Relaxed point defects in CaBe2P2 (P-3m1)

Each is one defect in a periodic cell, named by the atoms that it adds and removes. Nearby atoms may have rearranged, and its site needn't be the most stable one. Unless it was free, the lattice is the bulk crystal's, which may come from another functional.

One P vacancy (Be24Ca12P23, charge +3), relaxed in r2SCAN+rVV10:
59
Lattice="7.4682 0 -6.5875 -3.7341 6.4677 -6.5875 3.7341 6.4677 6.5875" pbc="T T T"
Be 1.876 5.345 -9.08
Be 5.569 5.345 -9.07
Be 3.73 8.619 -8.853
P 3.719 4.297 -8.463
P 1.896 7.562 -8.535
P 5.565 7.562 -8.524
Ca 5.526 3.26 -6.665
Ca 3.723 6.437 -6.576
Ca 0.006 6.46 -6.608
Ca 5.635 9.704 -6.576
P 3.737 8.623 -4.755
P 3.733 2.16 -4.732
P -1.858 5.381 -4.731
P 1.879 5.373 -4.726
P 5.607 5.385 -4.743
P -0.007 8.629 -4.744
P 7.481 8.642 -4.726
P 5.61 11.863 -4.746
Be 0.049 4.288 -4.098
Be 3.739 4.311 -4.077
Be 1.909 7.522 -4.11
Be 5.614 7.596 -4.111
Be 3.694 10.76 -4.107
Be 7.473 10.782 -4.08
Be 5.172 0.834 -3.971
Be 7.475 4.827 -3.961
Be -1.428 7.29 -3.965
Be -0.004 2.156 -2.489
Be 3.711 2.202 -2.484
Be 1.849 5.405 -2.499
Be 5.555 5.4 -2.485
Be 9.389 5.385 -2.479
Be 3.729 8.622 -2.516
Be 7.457 8.601 -2.499
Be 0.026 8.658 -2.489
Be 1.888 11.863 -2.5
P 1.871 1.094 -1.856
P -0.013 4.31 -1.855
P 3.731 4.333 -1.874
P 7.472 4.274 -1.939
P 5.595 7.537 -1.897
P 9.34 7.534 -1.857
P 1.855 7.555 -1.899
P 0.017 10.775 -1.872
P 3.741 10.78 -1.897
Ca 1.933 3.287 -0.072
Ca 0.015 12.858 -0.073
Ca 5.581 3.257 0.012
Ca 0.007 6.485 -0.019
Ca 3.738 6.499 -0.021
Ca 7.448 6.468 -0.018
Ca 1.891 9.686 -0.022
Ca 5.581 9.688 -0.021
P 1.878 5.405 1.858
P 5.581 5.391 1.863
P 3.738 8.628 1.877
Be 3.737 4.317 2.512
Be 5.557 7.529 2.496
Be 1.878 7.597 2.491

One P vacancy (Be24Ca12P23, charge +1), relaxed in r2SCAN+rVV10:
59
Lattice="7.4682 0 -6.5875 -3.7341 6.4677 -6.5875 3.7341 6.4677 6.5875" pbc="T T T"
Be 3.732 8.62 -9.239
Be 1.868 5.38 -9.081
Be 5.594 5.378 -9.078
P 3.736 4.307 -8.452
P 1.905 7.564 -8.501
P 5.564 7.568 -8.503
Ca 1.87 3.235 -6.593
Ca 5.585 3.238 -6.588
Ca 0.016 6.475 -6.599
Ca 3.736 6.472 -6.593
Ca 5.602 9.705 -6.597
P 3.748 2.155 -4.713
P -1.86 5.397 -4.717
P 1.874 5.386 -4.719
P 5.605 5.382 -4.723
P -0.013 8.634 -4.727
P 3.733 8.635 -4.723
P 7.474 8.627 -4.72
P 5.616 11.865 -4.722
Be 0.025 4.299 -4.098
Be 3.741 4.312 -4.09
Be 1.87 7.538 -4.099
Be 5.604 7.568 -4.1
Be 3.726 10.771 -4.097
Be 7.478 10.781 -4.094
Be 5.452 0.988 -4.023
Be 7.47 4.483 -4.028
Be -1.719 7.465 -4.026
Be -0.001 2.154 -2.486
Be 3.728 2.164 -2.49
Be 1.862 5.391 -2.485
Be 5.587 5.394 -2.493
Be 9.344 5.391 -2.491
Be 0.001 8.634 -2.495
Be 3.727 8.626 -2.494
Be 7.464 8.621 -2.486
Be 1.869 11.859 -2.486
P 1.872 1.084 -1.856
P -0.005 4.308 -1.857
P 3.729 4.314 -1.865
P 7.47 4.275 -1.92
P 5.599 7.543 -1.876
P 9.337 7.544 -1.858
P 1.856 7.55 -1.878
P 0 10.787 -1.863
P 3.737 10.786 -1.874
Ca 1.882 3.249 -0.005
Ca 5.607 3.235 -0.008
Ca -0.002 6.472 -0.012
Ca 3.73 6.472 -0.004
Ca 7.469 6.459 -0.004
Ca 1.872 9.7 -0.004
Ca 0.005 12.93 0
P 1.868 5.383 1.864
P 5.596 5.387 1.871
P 3.745 8.615 1.875
Be 3.735 4.316 2.495
Be 5.586 7.541 2.493
Be 1.864 7.552 2.49

One Be vacancy (Be23Ca12P24, charge -2), loosely relaxed in r2SCAN+rVV10:
59
Lattice="7.4682 0 -6.5875 -3.7341 6.4677 -6.5875 3.7341 6.4677 6.5875" pbc="T T T"
Be 1.809 5.411 -9.06
Be 5.647 5.409 -9.056
P 3.731 4.32 -8.463
P 1.772 7.494 -8.436
P 5.682 7.498 -8.437
Ca 3.732 6.517 -6.669
Ca 1.914 9.667 -6.669
Ca 5.548 9.69 -6.667
Ca 7.45 0.023 -6.571
Ca 5.636 3.236 -6.571
Ca 1.866 3.261 -6.594
Ca -0.017 6.456 -6.598
P 7.474 2.16 -4.757
P 3.741 2.163 -4.719
P -1.867 5.389 -4.717
P 1.876 5.402 -4.728
P 5.603 5.398 -4.719
P 0.014 8.626 -4.719
P 3.739 8.624 -4.718
P 7.463 8.622 -4.73
P 5.601 11.852 -4.718
Be 0.002 4.321 -4.108
Be 3.745 4.319 -4.107
Be 5.601 7.542 -4.109
Be 1.873 7.558 -4.107
Be 3.752 10.778 -4.108
Be 7.468 10.783 -4.106
Be 5.677 1.115 -4.03
Be 7.472 4.238 -4.032
Be -1.926 7.589 -4.031
Be 3.718 2.098 -2.471
Be -0.009 2.154 -2.486
Be 1.877 5.376 -2.491
Be 5.637 5.418 -2.472
Be 9.283 5.424 -2.467
Be 0.001 8.57 -2.47
Be 3.725 8.62 -2.481
Be 7.461 8.643 -2.491
Be 1.836 11.844 -2.493
P 1.824 1.065 -1.889
P 0.02 4.288 -1.887
P 3.732 4.301 -1.875
P 1.898 7.534 -1.87
P 5.588 7.577 -1.87
P 9.338 7.584 -1.886
P -0.014 10.779 -1.874
P 3.7 10.755 -1.874
P 7.462 4.408 -1.849
Ca 1.845 3.217 0.018
Ca 0.024 6.439 -0.009
Ca 3.737 6.457 -0.006
Ca 7.487 6.489 -0.012
Ca 1.856 9.701 -0.005
P 1.878 5.385 1.872
P 5.616 5.383 1.857
P 3.738 8.625 1.852
Be 3.748 4.31 2.481
Be 1.872 7.54 2.479
Be 5.617 7.551 2.477

One interstitial Ca atom (Be24Ca13P24, charge +2), loosely relaxed in r2SCAN+rVV10:
61
Lattice="7.4682 0 -6.5875 -3.7341 6.4677 -6.5875 3.7341 6.4677 6.5875" pbc="T T T"
Ca 3.734 6.469 -9.908
Be 1.642 5.268 -9.057
Be 5.807 5.259 -9.053
Be 3.723 8.872 -9.052
P 3.719 4.224 -8.489
P 1.789 7.6 -8.488
P 5.678 7.583 -8.49
Ca 5.604 3.232 -6.612
Ca 0.002 6.469 -6.614
Ca 3.733 6.472 -6.558
Ca 5.601 9.698 -6.613
P 3.66 2.207 -4.765
P 1.872 5.393 -4.754
P 5.602 5.392 -4.753
P 7.466 8.533 -4.766
P 3.738 8.619 -4.755
P 0.09 8.667 -4.764
P 7.482 2.246 -4.736
P -1.791 5.336 -4.739
P 5.522 11.824 -4.739
Be 5.393 1.208 -4.175
Be -1.642 7.668 -4.17
Be 7.482 10.533 -4.172
Be 0.077 4.261 -4.112
Be 3.735 4.343 -4.124
Be 7.481 4.401 -4.111
Be 1.903 7.536 -4.125
Be 5.581 7.529 -4.123
Be 3.658 10.745 -4.113
Be -0.006 2.125 -2.514
Be 3.656 2.208 -2.527
Be 1.89 5.398 -2.525
Be 5.573 5.411 -2.525
Be 9.357 5.406 -2.514
Be 7.454 8.537 -2.528
Be 3.718 8.592 -2.524
Be 0.074 8.659 -2.527
Be 1.83 11.872 -2.513
P 1.859 1.08 -1.883
P 0.073 4.26 -1.874
P 3.735 4.327 -1.903
P 7.47 4.407 -1.873
P 1.875 7.532 -1.903
P 5.58 7.544 -1.903
P 9.329 7.544 -1.884
P 3.641 10.737 -1.877
P -0.001 10.785 -1.882
Ca 1.919 3.242 -0.022
Ca 5.615 3.281 -0.029
Ca 0.032 6.431 -0.031
Ca 3.735 6.47 -0.025
Ca 7.43 6.513 -0.022
Ca 1.851 9.648 -0.024
Ca 5.546 9.695 -0.03
P 1.889 5.39 1.854
P 5.593 5.408 1.853
P 3.728 8.609 1.854
Be 3.752 4.344 2.474
Be 1.891 7.524 2.474
Be 5.575 7.542 2.475
Ca 3.732 6.475 6.507

P in place of one Be atom (Be23Ca12P25, charge +3), loosely relaxed in r2SCAN+rVV10:
60
Lattice="7.4682 0 -6.5875 -3.7341 6.4677 -6.5875 3.7341 6.4677 6.5875" pbc="T T T"
Be 1.902 5.289 -9.121
Be 5.541 5.295 -9.112
P 3.716 8.615 -9.044
P 3.721 4.284 -8.45
P 1.899 7.57 -8.483
P 5.552 7.557 -8.485
Ca 5.573 3.241 -6.601
Ca 0.005 6.434 -6.551
Ca 7.483 6.478 -6.555
Ca 3.719 6.412 -6.517
Ca 5.648 9.72 -6.521
P 3.721 2.156 -4.717
P -1.855 5.372 -4.718
P 1.87 5.372 -4.706
P 5.608 5.396 -4.727
P 0.01 8.621 -4.729
P 3.738 8.624 -4.739
P 7.488 8.632 -4.708
P 5.601 11.859 -4.726
P 7.481 2.162 -4.609
Be 5.477 1.014 -4.182
Be 7.487 4.456 -4.18
Be -1.739 7.475 -4.182
Be 0.023 4.294 -4.086
Be 3.735 4.315 -4.096
Be 1.889 7.531 -4.105
Be 5.615 7.57 -4.105
Be 3.715 10.775 -4.103
Be 7.48 10.775 -4.096
Be -0.011 2.153 -2.482
Be 3.662 2.249 -2.524
Be 1.828 5.405 -2.486
Be 5.495 5.393 -2.532
Be 9.432 5.386 -2.529
Be 3.722 8.62 -2.51
Be 7.46 8.586 -2.487
Be 0.041 8.702 -2.536
Be 1.893 11.875 -2.486
P 3.711 4.332 -1.864
P 7.461 4.265 -1.898
P 5.603 7.513 -1.879
P 1.825 7.554 -1.88
P 0.018 10.784 -1.865
P 3.755 10.799 -1.877
P 1.897 1.093 -1.838
P -0.033 4.335 -1.84
P 9.319 7.505 -1.842
Ca 1.881 3.271 -0.015
Ca 3.729 6.497 0
Ca 7.442 6.469 0.033
Ca 1.9 9.695 -0.002
Ca 5.575 9.688 -0.001
Ca 0.015 12.905 -0.013
Ca 5.566 3.277 0.069
P 1.883 5.413 1.869
P 5.592 5.401 1.882
P 3.74 8.625 1.897
Be 3.742 4.321 2.493
Be 5.58 7.542 2.504
Be 1.884 7.573 2.501
